Relaxed crystal structures

Fe2Nb4O13 (C2/m), relaxed in r2SCAN:
{"group": "C2/m", "cell": {"a": 20.501, "b": 3.81, "c": 8.923, "beta": 133.81}, "sites": [["Fe", "4i", 0.0778, 0, 0.2734], ["Nb", "4i", 0.2757, 0, 0.3271], ["Nb", "4i", 0.896, 0, 0.2727], ["O", "2a", 0, 0, 0], ["O", "4i", 0.1824, 0, 0.0082], ["O", "4i", 0.1906, 0, 0.3309], ["O", "4i", 0.0104, 0, 0.3694], ["O", "4i", 0.6141, 0, 0.3798], ["O", "4i", 0.8005, 0, 0.3137], ["O", "4i", 0.3792, 0, 0.2948]]}

Fe2Nb4O13 (Cmmm), relaxed in r2SCAN:
{"group": "Cmmm", "cell": {"a": 20.28, "b": 12.81, "c": 3.837}, "sites": [["Fe", "8p", 0.0812, 0.1383, 0], ["Nb", "8q", 0.0938, 0.3542, 0.5], ["Nb", "8q", 0.2071, 0.1471, 0.5], ["O", "4g", 0.0844, 0, 0], ["O", "4i", 0, 0.1873, 0], ["O", "8q", 0.1066, 0.1899, 0.5], ["O", "8q", 0.2035, 0.3182, 0.5], ["O", "4j", 0, 0.3657, 0.5], ["O", "4h", 0.3853, 0, 0.5], ["O", "4h", 0.2135, 0, 0.5], ["O", "8p", 0.1897, 0.1517, 0], ["O", "8p", 0.1035, 0.3401, 0]]}

Nb2O5 (C2/m), no spin, relaxed in r2SCAN:
{"group": "C2/m", "cell": {"a": 12.895, "b": 3.824, "c": 3.983, "beta": 90.7}, "sites": [["Nb", "4i", 0.1464, 0, 0.0665], ["O", "2a", 0, 0, 0], ["O", "4i", 0.1488, 0, 0.5121], ["O", "4i", 0.3152, 0, -0.004]]}

FeNb5O14 (C2/m), relaxed in r2SCAN:
{"group": "C2/m", "cell": {"a": 12.862, "b": 42.983, "c": 3.937, "beta": 90.2}, "sites": [["Fe", "8j", 0.1376, 0.0379, 0.0067], ["Nb", "8j", 0.3545, 0.0446, 0.4615], ["Nb", "8j", 0.3542, 0.1369, 0.4419], ["Nb", "8j", 0.3535, 0.2267, 0.4394], ["Nb", "8j", 0.3533, 0.316, 0.4391], ["Nb", "8j", 0.3523, 0.4052, 0.4629], ["O", "4g", 0, 0.0389, 0], ["O", "4i", 0.1874, 0, 0.0099], ["O", "8j", 0.1859, 0.0493, 0.5042], ["O", "4i", 0.3606, 0, 0.4988], ["O", "8j", 0.3155, 0.0937, 0.4966], ["O", "8j", 0.3141, 0.1829, 0.496], ["O", "8j", 0.3163, 0.2722, 0.4952], ["O", "8j", 0.3165, 0.3619, 0.4967], ["O", "4h", 0, 0.4468, 0.5], ["O", "4h", 0, 0.3617, 0.5], ["O", "4h", 0, 0.2734, 0.5], ["O", "4h", 0, 0.1842, 0.5], ["O", "4h", 0, 0.0986, 0.5], ["O", "8j", 0.3397, 0.0473, 1.0018], ["O", "8j", 0.3488, 0.1387, 0.9882], ["O", "8j", 0.3503, 0.2279, 0.9869], ["O", "8j", 0.3511, 0.3179, 0.987], ["O", "8j", 0.3504, 0.4111, 0.9926]]}

Fe4Nb18O51 (C2/m), relaxed in r2SCAN:
{"group": "C2/m", "cell": {"a": 13.647, "b": 39.758, "c": 3.813, "beta": 106.21}, "sites": [["Fe", "8j", 0.1338, 0.458, 0.635], ["Nb", "4i", 0.1452, 0, 0.1833], ["Nb", "8j", 0.1446, 0.0975, 0.144], ["Nb", "8j", 0.145, 0.1957, 0.1454], ["Nb", "8j", 0.1452, 0.2944, 0.1449], ["Nb", "8j", 0.1445, 0.3926, 0.1444], ["O", "2a", 0, 0, 0], ["O", "4g", 0, 0.0985, 0], ["O", "4g", 0, 0.1998, 0], ["O", "4g", 0, 0.2995, 0], ["O", "4g", 0, 0.3925, 0], ["O", "4h", 0, 0.4614, 0.5], ["O", "4i", 0.1511, 0, 0.6623], ["O", "4i", 0.3018, 0, 0.3025], ["O", "8j", 0.1469, 0.1499, 0.1484], ["O", "8j", 0.1474, 0.249, 0.1478], ["O", "8j", 0.1533, 0.4429, 0.1537], ["O", "8j", 0.1581, 0.0514, 0.1627], ["O", "8j", 0.1584, 0.3468, 0.1586], ["O", "8j", 0.1801, 0.1028, 0.681], ["O", "8j", 0.1831, 0.2009, 0.6835], ["O", "8j", 0.1846, 0.3989, 0.6845], ["O", "8j", 0.1866, 0.2988, 0.6865]]}

FeNb5O14 (P-1), relaxed in r2SCAN:
{"group": "P-1", "cell": {"a": 42.73, "b": 8.571, "c": 3.928, "alpha": 91.42, "beta": 91.05, "gamma": 48.17}, "sites": [["Fe", "2i", 0.0108, 0.2357, 0.0183], ["Fe", "2i", 0.9231, 0.3076, 0.0497], ["Nb", "2i", 0.052, 0.3702, 0.5864], ["Nb", "2i", 0.1453, 0.3123, 0.4296], ["Nb", "2i", 0.2328, 0.3178, 0.5372], ["Nb", "2i", 0.3239, 0.3094, 0.5437], ["Nb", "2i", 0.4146, 0.3001, 0.5525], ["Nb", "2i", 0.5051, 0.2924, 0.5596], ["Nb", "2i", 0.5958, 0.2835, 0.5672], ["Nb", "2i", 0.6864, 0.2744, 0.5726], ["Nb", "2i", 0.7763, 0.2709, 0.5822], ["Nb", "2i", 0.8707, 0.2415, 0.5343], ["O", "2i", 0.0457, 0.3166, 0.0376], ["O", "2i", 0.1365, 0.365, -0.0398], ["O", "2i", 0.2323, 0.3307, -0.0073], ["O", "2i", 0.3226, 0.3142, -0.0026], ["O", "2i", 0.4134, 0.3069, 0.0062], ["O", "2i", 0.504, 0.2989, 0.0133], ["O", "2i", 0.5946, 0.2909, 0.021], ["O", "2i", 0.6855, 0.2813, 0.0267], ["O", "2i", 0.778, 0.2677, 0.0355], ["O", "2i", 0.8728, 0.2703, 0.0164], ["O", "2i", 0.1023, 0.3005, 0.4564], ["O", "2i", 0.1791, 0.3951, 0.4805], ["O", "2i", 0.2673, 0.3982, 0.4829], ["O", "2i", 0.359, 0.3814, 0.4914], ["O", "2i", 0.4495, 0.3738, 0.4982], ["O", "2i", 0.5401, 0.3655, 0.5056], ["O", "2i", 0.6307, 0.3577, 0.5125], ["O", "2i", 0.7207, 0.3521, 0.5215], ["O", "2i", 0.8149, 0.3251, 0.5211], ["O", "2i", 0.0913, 0.04, 0.5154], ["O", "2i", 0.1915, 0.0247, 0.4691], ["O", "2i", 0.274, 0.0219, 0.4843], ["O", "2i", 0.3639, 0.0124, 0.4874], ["O", "2i", 0.4548, 0.0039, 0.4965], ["O", "2i", 0.0379, -0.0312, -0.0146], ["O", "2i", 0.9525, 0.4031, 0.1165], ["O", "2i", 1.0037, 0.3431, 0.5338], ["O", "2i", 0.9027, 0.3484, 0.5352]]}

Fe2Nb4O13 (C2/m), relaxed in HSE06:
{"group": "C2/m", "cell": {"a": 20.481, "b": 3.801, "c": 8.93, "beta": 133.83}, "sites": [["Fe", "4i", 0.0783, 0, 0.2733], ["Nb", "4i", 0.2756, 0, 0.3248], ["Nb", "4i", 0.896, 0, 0.2727], ["O", "2a", 0, 0, 0], ["O", "4i", 0.1819, 0, 0.0057], ["O", "4i", 0.1907, 0, 0.3271], ["O", "4i", 0.0098, 0, 0.369], ["O", "4i", 0.6158, 0, 0.3838], ["O", "4i", 0.8005, 0, 0.313], ["O", "4i", 0.3789, 0, 0.2942]]}

FeNb5O14 (P-1), relaxed in r2SCAN:
{"group": "P-1", "cell": {"a": 43.013, "b": 11.735, "c": 3.932, "alpha": 90.11, "beta": 89.99, "gamma": 33.24}, "sites": [["Fe", "2i", 0.9759, 0.2711, -0.0096], ["Fe", "2i", 0.8975, 0.2772, 0.0064], ["Nb", "2i", 0.0295, 0.2872, 0.4756], ["Nb", "2i", 0.117, 0.3084, 0.5362], ["Nb", "2i", 0.2074, 0.2992, 0.5371], ["Nb", "2i", 0.3016, 0.2911, 0.5526], ["Nb", "2i", 0.3892, 0.2975, 0.5541], ["Nb", "2i", 0.4798, 0.2917, 0.5554], ["Nb", "2i", 0.5689, 0.2939, 0.5629], ["Nb", "2i", 0.6597, 0.2858, 0.5617], ["Nb", "2i", 0.7509, 0.2791, 0.5595], ["Nb", "2i", 0.835, 0.2981, 0.5425], ["O", "2i", 0.02, 0.2992, -0.0027], ["O", "2i", 0.1073, 0.3307, -0.0031], ["O", "2i", 0.2019, 0.3329, -0.0012], ["O", "2i", 0.3014, 0.2996, 0.0072], ["O", "2i", 0.3886, 0.3064, 0.0083], ["O", "2i", 0.4796, 0.2954, 0.0089], ["O", "2i", 0.5684, 0.2999, 0.0157], ["O", "2i", 0.661, 0.2855, 0.0149], ["O", "2i", 0.7498, 0.2874, 0.0139], ["O", "2i", 0.8396, 0.3024, 0.0097], ["O", "2i", 0.0524, 0.3689, 0.4982], ["O", "2i", 0.1631, 0.2978, 0.5001], ["O", "2i", 0.2405, 0.3674, 0.5014], ["O", "2i", 0.3272, 0.3779, 0.4997], ["O", "2i", 0.4162, 0.3772, 0.5004], ["O", "2i", 0.5074, 0.3683, 0.5038], ["O", "2i", 0.5964, 0.3703, 0.5076], ["O", "2i", 0.6898, 0.3526, 0.5063], ["O", "2i", 0.7755, 0.3685, 0.5053], ["O", "2i", 0.101, -0.0046, 0.5005], ["O", "2i", 0.1781, 0.0131, 0.4909], ["O", "2i", 0.2791, 0.0083, 0.4942], ["O", "2i", 0.3672, -0.0017, 0.4958], ["O", "2i", 0.4549, 0.0036, 0.5014], ["O", "2i", 0.0412, -0.0029, 0.0034], ["O", "2i", 0.9161, 0.3646, 0.0086], ["O", "2i", 0.9648, 0.3658, 0.4993], ["O", "2i", 0.8648, 0.3674, 0.5051]]}

Nb2O5 (Pmmn), no spin, relaxed in r2SCAN:
{"group": "Pmmn", "origin": 2, "cell": {"a": 12.921, "b": 3.822, "c": 3.977}, "sites": [["Nb", "4f", 0.1037, 0.25, 0.9309], ["O", "4f", 0.1011, 0.25, 0.4845], ["O", "4f", 0.9347, 0.25, 0.0058], ["O", "2a", 0.25, 0.25, -0.013]]}

FeNb5O14 (P-1), relaxed in HSE06:
{"group": "P-1", "cell": {"a": 42.633, "b": 8.543, "c": 3.926, "alpha": 91.36, "beta": 91.03, "gamma": 48.13}, "sites": [["Fe", "2i", 0.0114, 0.2325, 0.0185], ["Fe", "2i", 0.9227, 0.312, 0.0522], ["Nb", "2i", 0.0521, 0.3697, 0.5858], ["Nb", "2i", 0.1458, 0.3087, 0.4296], ["Nb", "2i", 0.2334, 0.3142, 0.5409], ["Nb", "2i", 0.3243, 0.3071, 0.5467], ["Nb", "2i", 0.4148, 0.2991, 0.5553], ["Nb", "2i", 0.5051, 0.2926, 0.5624], ["Nb", "2i", 0.5956, 0.285, 0.5699], ["Nb", "2i", 0.686, 0.2771, 0.5754], ["Nb", "2i", 0.7756, 0.2758, 0.5849], ["Nb", "2i", 0.87, 0.244, 0.5401], ["O", "2i", 0.0461, 0.3156, 0.034], ["O", "2i", 0.137, 0.361, -0.0366], ["O", "2i", 0.2333, 0.3256, -0.0089], ["O", "2i", 0.3233, 0.311, -0.0046], ["O", "2i", 0.4139, 0.3047, 0.0041], ["O", "2i", 0.5043, 0.298, 0.0111], ["O", "2i", 0.5946, 0.2912, 0.0187], ["O", "2i", 0.6853, 0.2831, 0.0244], ["O", "2i", 0.7775, 0.2703, 0.0329], ["O", "2i", 0.8717, 0.2721, 0.0146], ["O", "2i", 0.1021, 0.3027, 0.4601], ["O", "2i", 0.1801, 0.3887, 0.4814], ["O", "2i", 0.2679, 0.3948, 0.4834], ["O", "2i", 0.3594, 0.3798, 0.492], ["O", "2i", 0.4496, 0.3735, 0.4987], ["O", "2i", 0.54, 0.3664, 0.5061], ["O", "2i", 0.6304, 0.3599, 0.5129], ["O", "2i", 0.7202, 0.3552, 0.5218], ["O", "2i", 0.8138, 0.3315, 0.5204], ["O", "2i", 0.0922, 0.0365, 0.5134], ["O", "2i", 0.1912, 0.0212, 0.4694], ["O", "2i", 0.2746, 0.0185, 0.4847], ["O", "2i", 0.3643, 0.0106, 0.4876], ["O", "2i", 0.4549, 0.0033, 0.4965], ["O", "2i", 0.0386, -0.0348, -0.0128], ["O", "2i", 0.9527, 0.4037, 0.1184], ["O", "2i", 0.0037, 0.345, 0.5324], ["O", "2i", 0.9013, 0.3528, 0.5332]]}

FeNb5O14 (P1), relaxed in r2SCAN:
{"group": "P1", "cell": {"a": 10.47, "b": 7.682, "c": 12.006, "alpha": 90, "beta": 119.81, "gamma": 79.43}, "sites": [["Fe", "1a", 0.5933, 0.8512, 0.3764], ["Fe", "1a", 0.5967, 0.3514, 0.3783], ["Fe", "1a", 0.4061, 0.1468, 0.6236], ["Nb", "1a", 0.4125, 0.6486, 0.6293], ["Nb", "1a", -0.0015, 0.022, -0.0057], ["Nb", "1a", 0.0072, 0.5192, 0.0029], ["Nb", "1a", 0.3813, 0.9028, 0.0202], ["Nb", "1a", 0.3851, 0.4018, 0.0218], ["Nb", "1a", 0.6211, 0.0922, 0.9793], ["Nb", "1a", 0.6339, 0.5902, 0.997], ["Nb", "1a", 0.2255, 0.9457, 0.366], ["Nb", "1a", 0.2292, 0.4409, 0.3692], ["Nb", "1a", 0.7663, 0.0584, 0.6261], ["Nb", "1a", 0.7826, 0.555, 0.629], ["Nb", "1a", 0.8377, 0.0402, 0.3589], ["Nb", "1a", 0.8406, 0.5402, 0.3641], ["Nb", "1a", 0.1565, 0.9624, 0.6397], ["Nb", "1a", 0.1622, 0.4567, 0.6412], ["O", "1a", 0.0993, 0.9796, 0.1926], ["O", "1a", 0.0973, 0.4777, 0.1939], ["O", "1a", 0.8975, 0.0279, 0.8018], ["O", "1a", 0.8996, 0.5287, 0.8023], ["O", "1a", 0.1979, 0.9508, 0.0123], ["O", "1a", 0.1985, 0.4493, 0.0116], ["O", "1a", 0.8031, 0.0472, -0.013], ["O", "1a", 0.7998, 0.5505, -0.0178], ["O", "1a", 0.4994, 0.8739, 0.1945], ["O", "1a", 0.4991, 0.3745, 0.1955], ["O", "1a", 0.5024, 0.1247, 0.804], ["O", "1a", 0.5012, 0.623, 0.8042], ["O", "1a", 0.744, 0.0637, 0.1861], ["O", "1a", 0.7479, 0.5622, 0.1863], ["O", "1a", 0.2544, 0.9362, 0.8124], ["O", "1a", 0.2553, 0.4351, 0.8127], ["O", "1a", 0.4117, 0.897, 0.3816], ["O", "1a", 0.4121, 0.397, 0.3812], ["O", "1a", 0.5823, 0.1046, 0.6144], ["O", "1a", 0.5811, 0.6048, 0.6132], ["O", "1a", 0.0456, 0.9879, 0.4159], ["O", "1a", 0.0456, 0.489, 0.4176], ["O", "1a", 0.9532, 0.0119, 0.5877], ["O", "1a", 0.9536, 0.5112, 0.587], ["O", "1a", -0.0045, 0.2574, -0.0045], ["O", "1a", -0.0011, 0.7552, -0.002], ["O", "1a", 0.4209, 0.1435, 0.0021], ["O", "1a", 0.4206, 0.6433, 0.0024], ["O", "1a", 0.5831, 0.8508, -0.0043], ["O", "1a", 0.583, 0.3548, -0.0035], ["O", "1a", 0.2481, 0.1885, 0.419], ["O", "1a", 0.2499, 0.6872, 0.4196], ["O", "1a", 0.7487, 0.8102, 0.5833], ["O", "1a", 0.7486, 0.3159, 0.5833], ["O", "1a", 0.6612, 0.0845, 0.4097], ["O", "1a", 0.6613, 0.5849, 0.4084], ["O", "1a", 0.3439, 0.9104, 0.5945], ["O", "1a", 0.3427, 0.4178, 0.5937], ["O", "1a", 0.8095, 0.2989, 0.3784], ["O", "1a", 0.81, 0.796, 0.3784], ["O", "1a", 0.1944, 0.7008, 0.624], ["O", "1a", 0.193, 0.2018, 0.6224]]}

FeNb5O14 (C2/m), relaxed in r2SCAN:
{"group": "C2/m", "cell": {"a": 12.832, "b": 3.826, "c": 22.317, "beta": 95.75}, "sites": [["Fe", "4i", 0.2189, 0, 0.4472], ["Nb", "4i", 0.0777, 0, 0.5647], ["Nb", "4i", 0.1074, 0, 0.7428], ["Nb", "4i", 0.1345, 0, 0.9221], ["Nb", "4i", 0.1625, 0, 0.1013], ["Nb", "4i", 0.1887, 0, 0.2796], ["O", "4i", 0.0867, 0, 0.6454], ["O", "4i", 0.124, 0, 0.823], ["O", "4i", 0.1484, 0, 0.0021], ["O", "4i", 0.1787, 0, 0.1813], ["O", "4i", 0.198, 0, 0.3602], ["O", "4i", 0.24, 0, 0.5418], ["O", "4i", 0.0682, 0, 0.4597], ["O", "4i", 0.0139, 0, 0.0904], ["O", "4i", 0.0416, 0, 0.2654], ["O", "4i", 0.3869, 0, 0.4443], ["O", "4i", 0.3553, 0, 0.268], ["O", "4i", 0.3291, 0, 0.0886], ["O", "4i", 0.3019, 0, 0.9101], ["O", "4i", 0.2747, 0, 0.7298]]}

Fe2Nb4O13 (C2/m), relaxed in r2SCAN:
{"group": "C2/m", "cell": {"a": 12.746, "b": 3.827, "c": 10.495, "beta": 101.46}, "sites": [["Fe", "4i", 0.2095, 0, 0.3846], ["Nb", "4i", 0.0899, 0, 0.6395], ["Nb", "4i", 0.15, 0, 0.0223], ["O", "4i", 0.1148, 0, 0.814], ["O", "4i", 0.1757, 0, 0.1973], ["O", "4i", 0.2479, 0, 0.5902], ["O", "4i", 0.0611, 0, 0.4128], ["O", "2a", 0, 0, 0], ["O", "4i", 0.3779, 0, 0.3806], ["O", "4i", 0.3148, 0, -0.0032]]}
